Relaxed structures: Im-3m Ta(110) on C2/c Cu6Sn5(001)

10 cells of Ta(110) on 2 of Cu6Sn5(001), with [001] along [1-10]; the film is strained by +3.9% and −0.6% in the plane and −1.4% along its normal. The learned potential PET-MAD placed the film on the substrate, for up to three pairs of terminations. DFT then relaxed up to 6 Å on each side of the interface, with the rest of the substrate held and the rest of the film rigid, and the same atoms of each slab alone.

The interface (Cu36Sn30Ta50), relaxed in r2SCAN+rVV10:
116
Lattice="6.56 0 0 -1.4232 12.0727 0 0 0 38.4" pbc="T T F"
Sn 1.587 3.799 7.055
Sn 4.156 9.835 7.055
Sn 4.803 4.57 7.424
Sn 0.812 10.607 7.424
Cu 1.847 1.244 7.513
Cu 4.415 7.28 7.513
Cu 2.464 5.966 8.313
Cu 5.032 12.002 8.313
Sn 4.262 1.528 8.434
Sn 0.27 7.565 8.434
Cu 0.397 4.874 9.245
Cu 2.966 10.91 9.245
Cu 2.182 0.039 9.7
Sn 0.672 2.216 9.658
Cu 4.751 6.075 9.7
Sn 3.241 8.252 9.658
Cu 4.99 3.558 10.101
Cu 0.998 9.594 10.101
Sn 2.64 4.69 10.671
Sn 5.208 10.727 10.671
Cu 3.126 2.066 10.979
Cu -0.866 8.103 10.979
Sn -0.385 5.513 11.792
Sn 2.183 11.55 11.792
Cu 1.225 0.81 12.043
Cu 3.793 6.846 12.043
Sn 5.414 2.176 12.33
Sn 1.422 8.213 12.33
Cu 1.909 5.568 13.099
Cu 4.477 11.604 13.099
Sn 2.382 2.922 13.426
Sn 4.95 8.958 13.426
Cu 0.005 4.127 14.016
Cu 2.574 10.164 14.016
Cu 0.27 1.588 14.471
Sn 4.279 5.446 14.471
Cu 2.839 7.624 14.471
Sn 0.288 11.482 14.471
Cu 4.597 2.826 14.927
Cu 0.606 8.862 14.927
Sn 4.75 0.207 15.465
Sn 0.832 6.179 15.579
Cu 2.497 1.752 15.809
Cu 5.136 7.685 15.859
Sn 2.871 9.072 16.535
Sn 0.234 3.157 16.701
Cu 0.544 0.459 16.842
Cu 3.206 6.326 16.791
Sn -0.526 9.802 17.278
Sn 3.665 3.68 17.521
Cu 3.819 11.217 17.786
Sn 2.913 0.438 17.994
Cu 1.397 5.235 18.07
Sn 5.457 6.296 18.097
Cu 1.706 9.898 18.624
Sn 6.337 0.995 19.693
Sn 1.891 7.471 19.8
Sn 1.708 3.442 20.025
Cu -0.171 9.266 19.984
Cu 3.589 5.387 20.138
Sn 3.803 10.005 20.06
Cu 5.066 3.393 20.202
Cu 0.532 11.519 20.178
Cu 3.541 1.409 20.282
Cu 0.019 5.509 20.285
Cu 4.897 7.451 20.343
Ta 1.87 10.518 22.246
Ta 1.743 0.939 22.294
Ta 1.819 5.649 22.323
Ta 0.219 7.992 22.324
Ta -1.23 10.555 22.295
Ta 5.029 0.842 22.351
Ta 0.079 3.287 22.363
Ta 3.442 3.285 22.358
Ta 5.058 5.636 22.392
Ta 3.455 8.051 22.381
Ta 3.547 10.512 24.546
Ta 0.1 0.845 24.583
Ta 3.38 0.849 24.577
Ta 1.769 3.253 24.596
Ta 5.054 3.262 24.612
Ta 0.177 5.676 24.607
Ta 3.438 5.674 24.61
Ta 1.855 8.09 24.589
Ta 5.141 8.096 24.584
Ta 0.285 10.518 24.557
Ta 1.731 0.848 26.882
Ta 5.011 0.848 26.882
Ta 0.134 3.263 26.882
Ta 3.414 3.263 26.882
Ta 1.818 5.677 26.882
Ta 5.098 5.677 26.882
Ta 0.221 8.092 26.882
Ta 3.501 8.092 26.882
Ta 1.904 10.507 26.882
Ta 5.184 10.507 26.882
Ta 0.091 0.85 29.216
Ta 3.371 0.85 29.216
Ta 1.774 3.265 29.216
Ta 5.054 3.265 29.216
Ta 0.177 5.679 29.216
Ta 3.457 5.679 29.216
Ta 1.861 8.094 29.216
Ta 5.141 8.094 29.216
Ta 0.264 10.509 29.216
Ta 3.544 10.509 29.216
Ta 1.728 0.848 31.389
Ta 5.008 0.848 31.389
Ta 0.132 3.263 31.389
Ta 3.411 3.263 31.389
Ta 1.815 5.678 31.389
Ta 5.095 5.678 31.389
Ta 0.218 8.092 31.389
Ta 3.498 8.092 31.389
Ta 1.902 10.507 31.389
Ta 5.182 10.507 31.389

The strained slab of Im-3m Ta(110) alone (Ta50), relaxed in r2SCAN+rVV10:
50
Lattice="6.56 0 0 -1.4232 12.0727 0 0 0 22.4" pbc="T T F"
Ta 1.724 0.817 6.717
Ta 5.005 0.817 6.717
Ta 0.127 3.233 6.717
Ta 3.409 3.233 6.717
Ta 1.812 5.647 6.717
Ta 5.09 5.648 6.717
Ta 0.215 8.062 6.717
Ta 3.494 8.063 6.716
Ta 1.897 10.476 6.716
Ta 5.178 10.475 6.716
Ta 0.084 0.818 8.9
Ta 3.364 0.818 8.9
Ta 1.768 3.232 8.9
Ta 5.048 3.232 8.9
Ta 0.171 5.647 8.9
Ta 3.451 5.647 8.901
Ta 1.854 8.061 8.9
Ta 5.134 8.061 8.9
Ta 0.257 10.476 8.9
Ta 3.538 10.476 8.9
Ta 1.725 0.817 11.201
Ta 5.005 0.817 11.201
Ta 0.128 3.232 11.201
Ta 3.408 3.232 11.201
Ta 1.812 5.646 11.201
Ta 5.092 5.646 11.201
Ta 0.215 8.061 11.201
Ta 3.495 8.061 11.201
Ta 1.898 10.475 11.201
Ta 5.178 10.475 11.201
Ta 0.085 0.819 13.535
Ta 3.365 0.819 13.535
Ta 1.768 3.234 13.535
Ta 5.048 3.234 13.535
Ta 0.171 5.648 13.535
Ta 3.451 5.648 13.535
Ta 1.855 8.063 13.535
Ta 5.135 8.063 13.535
Ta 0.258 10.477 13.535
Ta 3.538 10.477 13.535
Ta 1.722 0.817 15.708
Ta 5.002 0.817 15.708
Ta 0.125 3.232 15.708
Ta 3.405 3.232 15.708
Ta 1.809 5.646 15.708
Ta 5.089 5.646 15.708
Ta 0.212 8.061 15.708
Ta 3.492 8.061 15.708
Ta 1.895 10.475 15.708
Ta 5.176 10.475 15.708

The interface (Cu36Sn30Ta50), relaxed in r2SCAN+rVV10:
116
Lattice="6.56 0 0 -1.4232 12.0727 0 0 0 38.4" pbc="T T F"
Sn 4.397 1.266 7.006
Sn 0.406 7.302 7.006
Cu 0.328 4.803 7.632
Cu 2.897 10.84 7.632
Sn 0.758 2.23 7.852
Sn 3.326 8.266 7.852
Cu 2.195 0.068 7.957
Cu 4.763 6.104 7.957
Cu 4.937 3.542 8.317
Cu 0.946 9.578 8.317
Sn 2.634 4.811 8.736
Sn 5.202 10.848 8.736
Cu 3.103 2.123 9.281
Cu -0.889 8.159 9.281
Sn -0.434 5.542 10.089
Sn 2.135 11.579 10.089
Cu 1.204 0.843 10.31
Cu 3.773 6.88 10.31
Sn 5.445 2.159 10.523
Sn 1.453 8.196 10.523
Cu 1.907 5.558 11.308
Cu 4.475 11.595 11.308
Sn 2.377 2.969 11.658
Sn 4.946 9.005 11.658
Cu 0.005 4.127 12.248
Cu 2.574 10.164 12.248
Cu 0.27 1.588 12.703
Sn 4.279 5.446 12.703
Cu 2.839 7.624 12.703
Sn 0.288 11.482 12.703
Cu 4.597 2.826 13.159
Cu 0.606 8.862 13.159
Sn 4.776 0.167 13.748
Sn 0.785 6.204 13.748
Cu 2.527 1.638 14.075
Cu 5.095 7.674 14.075
Sn 0.283 3.122 14.844
Sn 2.852 9.158 14.844
Cu 0.612 0.405 15.132
Cu 3.181 6.441 15.132
Sn 3.507 3.698 15.434
Sn -0.525 9.817 15.395
Cu 1.294 5.17 16.14
Cu 3.828 11.325 16.181
Sn 5.547 6.526 16.423
Sn 3.017 0.633 16.466
Cu 1.632 10.028 17.003
Cu 5.815 3.999 17.134
Sn 6.264 1.458 17.599
Cu 3.464 5.112 17.607
Sn 1.873 7.19 17.816
Cu -0.271 8.673 17.798
Cu -0.435 11.263 17.776
Cu 3.912 2.692 17.956
Sn 3.887 9.702 18.215
Cu 4.33 7.094 18.728
Cu 2.071 1.348 18.838
Sn 2.225 3.849 19.797
Sn 5.248 4.658 19.765
Sn 1.063 10.821 19.974
Sn 4.374 1.262 20.125
Cu 0.395 0.51 20.271
Cu 0.954 6.237 20.304
Sn -0.751 8.294 20.325
Cu 2.675 8.261 20.374
Cu 4.015 10.658 20.536
Ta 0.735 3.513 22.239
Ta 2.299 1.086 22.285
Ta 4.113 3.461 22.305
Ta 2.574 5.904 22.328
Ta 5.745 5.936 22.378
Ta -0.697 10.697 22.446
Ta 5.701 1.013 22.523
Ta 0.974 8.299 22.484
Ta 2.501 10.74 22.534
Ta 4.123 8.365 22.552
Ta 2.43 3.497 24.587
Ta 5.725 3.478 24.602
Ta 0.859 5.873 24.618
Ta 4.128 5.874 24.642
Ta 0.777 1.092 24.669
Ta 3.994 1.091 24.654
Ta -0.738 8.291 24.703
Ta 2.522 8.299 24.726
Ta 0.914 10.734 24.71
Ta 4.212 10.744 24.703
Ta 2.395 1.068 26.951
Ta 5.675 1.068 26.951
Ta 0.799 3.482 26.951
Ta 4.079 3.482 26.951
Ta 2.482 5.897 26.951
Ta 5.762 5.897 26.951
Ta 0.885 8.311 26.951
Ta 4.165 8.311 26.951
Ta -0.711 10.726 26.951
Ta 2.569 10.726 26.951
Ta 0.755 1.07 29.286
Ta 4.035 1.07 29.286
Ta 2.438 3.484 29.286
Ta 5.718 3.484 29.286
Ta 0.842 5.899 29.286
Ta 4.122 5.899 29.286
Ta -0.755 8.313 29.286
Ta 2.525 8.313 29.286
Ta 0.928 10.728 29.286
Ta 4.208 10.728 29.286
Ta 2.392 1.068 31.459
Ta 5.673 1.068 31.459
Ta 0.796 3.482 31.459
Ta 4.076 3.482 31.459
Ta 2.479 5.897 31.459
Ta 5.759 5.897 31.459
Ta 0.883 8.311 31.459
Ta 4.163 8.311 31.459
Ta -0.714 10.726 31.459
Ta 2.566 10.726 31.459

The interface (Cu36Sn30Ta50), relaxed in r2SCAN+rVV10:
116
Lattice="6.56 0 0 -1.4232 12.0727 0 0 0 38.4" pbc="T T F"
Cu 6.415 0.147 7.13
Sn 4.17 1.441 7.072
Cu 2.423 6.183 7.13
Sn 0.178 7.477 7.072
Cu 0.403 4.924 7.836
Cu 2.971 10.961 7.836
Sn 0.806 2.334 8.095
Sn 3.375 8.371 8.095
Cu 2.165 0.054 8.158
Cu 4.733 6.09 8.158
Cu 5.015 3.541 8.545
Cu 1.023 9.578 8.545
Sn 2.697 4.676 9.175
Sn 5.266 10.712 9.175
Cu 3.143 2.069 9.531
Cu -0.849 8.105 9.531
Sn -0.437 5.519 10.302
Sn 2.131 11.555 10.302
Cu 1.203 0.836 10.551
Cu 3.772 6.873 10.551
Sn 5.463 2.166 10.783
Sn 1.472 8.202 10.783
Cu 1.897 5.558 11.591
Cu 4.466 11.594 11.591
Sn 2.382 2.922 11.92
Sn 4.95 8.958 11.92
Cu 0.005 4.127 12.51
Cu 2.574 10.164 12.51
Cu 0.27 1.588 12.965
Sn 4.279 5.446 12.965
Cu 2.839 7.624 12.965
Sn 0.288 11.482 12.965
Cu 4.597 2.826 13.42
Cu 0.606 8.862 13.42
Sn 4.776 0.167 14.01
Sn 0.785 6.204 14.01
Cu 2.527 1.638 14.337
Cu 5.095 7.674 14.337
Sn 0.283 3.122 15.106
Sn 2.852 9.158 15.106
Cu 0.607 0.326 15.319
Cu 3.191 6.447 15.41
Sn 3.409 3.761 15.601
Sn -0.489 9.694 15.709
Cu 1.257 5.225 16.44
Cu 3.815 11.2 16.435
Sn 2.986 0.535 16.676
Sn 5.598 6.635 16.778
Cu 5.674 4.024 17.259
Cu 1.825 10.096 17.538
Sn 5.968 1.413 17.628
Cu -0.565 11.261 17.747
Cu 3.441 5.178 17.827
Sn 2.478 7.561 17.846
Cu 3.648 2.722 18.055
Cu -0.085 8.639 18.158
Cu 1.691 1.308 18.875
Sn 1.75 3.847 19.723
Sn 3.496 10.264 19.715
Sn 5.155 4.361 19.819
Sn 0.53 6.784 20.007
Sn 0.347 10.503 20.005
Sn 3.85 1.19 20.14
Cu 6.424 0.44 20.169
Cu 3.327 6.356 20.171
Cu 5.048 8.285 20.247
Ta 1.738 1.153 22.174
Ta 0.206 3.577 22.227
Ta 3.518 3.586 22.228
Ta 5.12 6.062 22.25
Ta 3.451 8.415 22.285
Ta 5.163 10.78 22.311
Ta 1.956 10.861 22.326
Ta 1.873 5.971 22.367
Ta 0.251 8.477 22.352
Ta 5.183 1.2 22.473
Ta 1.839 3.602 24.519
Ta 5.111 3.583 24.529
Ta 0.193 1.182 24.591
Ta 3.392 1.187 24.554
Ta 0.211 5.998 24.554
Ta 3.513 6.001 24.555
Ta 1.894 8.411 24.575
Ta 5.164 8.418 24.556
Ta 0.306 10.823 24.558
Ta 3.578 10.846 24.576
Ta 1.777 1.175 26.851
Ta 5.057 1.175 26.851
Ta 0.18 3.59 26.851
Ta 3.46 3.59 26.851
Ta 1.863 6.004 26.851
Ta 5.143 6.004 26.851
Ta 0.267 8.419 26.851
Ta 3.547 8.419 26.851
Ta 1.95 10.833 26.851
Ta 5.23 10.833 26.851
Ta 0.136 1.177 29.185
Ta 3.416 1.177 29.185
Ta 1.82 3.592 29.185
Ta 5.1 3.592 29.185
Ta 0.223 6.006 29.185
Ta 3.503 6.006 29.185
Ta 1.906 8.421 29.185
Ta 5.186 8.421 29.185
Ta 0.31 10.835 29.185
Ta 3.59 10.835 29.185
Ta 1.774 1.175 31.358
Ta 5.054 1.175 31.358
Ta 0.177 3.59 31.358
Ta 3.457 3.59 31.358
Ta 1.861 6.004 31.358
Ta 5.141 6.004 31.358
Ta 0.264 8.419 31.358
Ta 3.544 8.419 31.358
Ta 1.947 10.833 31.358
Ta 5.227 10.833 31.358
